Relaxed structures: Fm-3m Au(111) on Pm-3m YZn(110)

12 cells of Au(111) on 5 of YZn(110), with [01-1] along [1-1-2]; the film is strained by +1.8% and −0.2% in the plane and −1.2% along its normal. The learned potential PET-MAD placed the film on the substrate, for up to three pairs of terminations. DFT then relaxed up to 6 Å on each side of the interface, with the rest of the substrate held and the rest of the film rigid, and the same atoms of each slab alone.

The interface (Au60Y25Zn25), relaxed in r2SCAN+rVV10:
110
Lattice="-7.1059 5.0246 0 -3.5529 -10.0492 0 0 0 35.84" pbc="T T F"
Zn -5.332 -7.544 7.01
Y -7.109 -5.03 6.956
Y -3.556 -5.03 6.956
Zn -8.884 -2.519 7.01
Zn -5.332 -2.519 7.01
Zn -1.779 -2.519 7.01
Y -7.109 -0.005 6.956
Y -3.556 -0.005 6.956
Y -0.003 -0.005 6.956
Zn -5.332 2.506 7.01
Zn -8.879 -5.025 9.401
Zn -5.326 -5.025 9.401
Zn -8.879 -0.001 9.401
Zn -5.326 -0.001 9.401
Zn -1.773 -0.001 9.401
Y -3.549 -7.54 9.451
Y -7.102 -2.515 9.451
Y -3.549 -2.515 9.451
Y -7.102 2.509 9.451
Y -3.549 2.509 9.451
Zn -5.329 -7.537 11.942
Y -7.106 -5.025 11.942
Y -3.553 -5.025 11.942
Zn -8.882 -2.512 11.942
Zn -5.329 -2.512 11.942
Zn -1.777 -2.512 11.942
Y -7.106 0 11.942
Y -3.553 0 11.942
Y 0 0 11.942
Zn -5.329 2.512 11.942
Y -3.612 -7.57 14.397
Y -7.083 -7.495 14.428
Zn -1.832 -5.112 14.42
Y -7.055 -2.501 14.408
Y -3.49 -2.525 14.4
Y -7.13 2.559 14.387
Zn -5.195 0.022 14.5
Zn -5.325 -4.969 14.563
Zn -1.889 0.004 14.557
Zn -8.855 -4.997 14.65
Zn -8.94 -2.602 16.645
Zn -5.108 -2.566 16.726
Zn -5.283 2.612 16.689
Y -7.119 0.127 16.769
Zn -1.962 -2.529 16.931
Zn -5.431 -7.527 16.976
Y -3.491 -5.139 17.014
Y -0.137 -0.021 17.046
Y -7.094 -5.008 17.157
Y -3.63 0.047 17.229
Au -7.037 -2.156 18.32
Au -6.946 2.348 18.669
Au -4.032 2.537 18.984
Au -9.677 -2.458 19.147
Au -4.367 -3.224 19.2
Au -5.108 -8.883 19.336
Au -4.989 -6.088 19.272
Au -1.696 -4.728 19.293
Au -2.26 -1.464 19.321
Au -5.544 -0.064 19.381
Au -9.386 -5.285 19.464
Au -6.91 -4.305 19.919
Au -2.847 -6.072 21.634
Au -4.618 1.419 21.626
Au -7.035 3.133 21.6
Au -10.257 -3.931 21.745
Au -2.486 -3.139 21.655
Au -4.883 -1.499 21.686
Au -7.238 0.258 21.725
Au -5.545 -7.344 21.761
Au -5.055 -4.381 21.835
Au -7.601 -2.548 21.797
Au -2.273 -0.197 21.775
Au -7.942 -5.816 21.868
Au -3.802 -7.484 24.075
Au -6.17 -5.809 24.075
Au -3.506 -4.553 24.075
Au -8.539 -4.134 24.075
Au -5.874 -2.878 24.075
Au -3.209 -1.622 24.075
Au -8.243 -1.203 24.075
Au -0.545 -0.366 24.075
Au -5.578 0.053 24.075
Au -2.913 1.309 24.075
Au -7.947 1.728 24.075
Au -5.282 2.984 24.075
Au -4.784 -8.879 26.416
Au -7.152 -7.204 26.416
Au -4.487 -5.948 26.416
Au -9.521 -5.529 26.416
Au -1.823 -4.692 26.416
Au -6.856 -4.273 26.416
Au -4.191 -3.017 26.416
Au -9.225 -2.598 26.416
Au -1.527 -1.761 26.416
Au -6.56 -1.342 26.416
Au -3.895 -0.086 26.416
Au -6.264 1.589 26.416
Au -5.47 -7.339 28.811
Au -2.805 -6.083 28.811
Au -7.838 -5.664 28.811
Au -5.174 -4.408 28.811
Au -10.207 -3.99 28.811
Au -2.509 -3.152 28.811
Au -7.542 -2.734 28.811
Au -4.878 -1.477 28.811
Au -2.213 -0.221 28.811
Au -7.246 0.198 28.811
Au -4.581 1.454 28.811
Au -6.95 3.128 28.811

The strained slab of Fm-3m Au(111) alone (Au60), relaxed in r2SCAN+rVV10:
60
Lattice="-7.1059 5.0246 0 -3.5529 -10.0492 0 0 0 23.04" pbc="T T F"
Au -4.821 -8.83 6.867
Au -7.189 -7.155 6.867
Au -4.525 -5.899 6.867
Au -9.558 -5.481 6.867
Au -1.86 -4.643 6.867
Au -6.893 -4.224 6.867
Au -4.229 -2.968 6.867
Au -9.262 -2.55 6.867
Au -1.564 -1.712 6.867
Au -6.597 -1.293 6.867
Au -3.933 -0.037 6.867
Au -6.301 1.638 6.867
Au -5.502 -7.285 9.211
Au -2.837 -6.029 9.211
Au -7.871 -5.61 9.211
Au -5.206 -4.354 9.211
Au -10.239 -3.935 9.211
Au -2.541 -3.098 9.211
Au -7.575 -2.679 9.211
Au -4.91 -1.423 9.211
Au -2.245 -0.167 9.211
Au -7.278 0.252 9.211
Au -4.614 1.508 9.211
Au -6.982 3.183 9.211
Au -3.806 -7.424 11.521
Au -6.175 -5.749 11.521
Au -3.51 -4.493 11.521
Au -8.543 -4.075 11.521
Au -5.879 -2.818 11.521
Au -3.214 -1.562 11.521
Au -8.247 -1.144 11.521
Au -0.549 -0.306 11.521
Au -5.583 0.113 11.521
Au -2.918 1.369 11.521
Au -7.951 1.787 11.521
Au -5.287 3.043 11.521
Au -4.788 -8.82 13.862
Au -7.157 -7.145 13.862
Au -4.492 -5.889 13.862
Au -9.525 -5.47 13.862
Au -1.827 -4.632 13.862
Au -6.861 -4.214 13.862
Au -4.196 -2.958 13.862
Au -9.229 -2.539 13.862
Au -1.531 -1.701 13.862
Au -6.564 -1.283 13.862
Au -3.9 -0.027 13.862
Au -6.268 1.648 13.862
Au -5.474 -7.28 16.256
Au -2.809 -6.024 16.256
Au -7.843 -5.605 16.256
Au -5.178 -4.349 16.256
Au -10.211 -3.93 16.256
Au -2.513 -3.093 16.256
Au -7.547 -2.674 16.256
Au -4.882 -1.418 16.256
Au -2.217 -0.162 16.256
Au -7.251 0.257 16.256
Au -4.586 1.513 16.256
Au -6.955 3.188 16.256
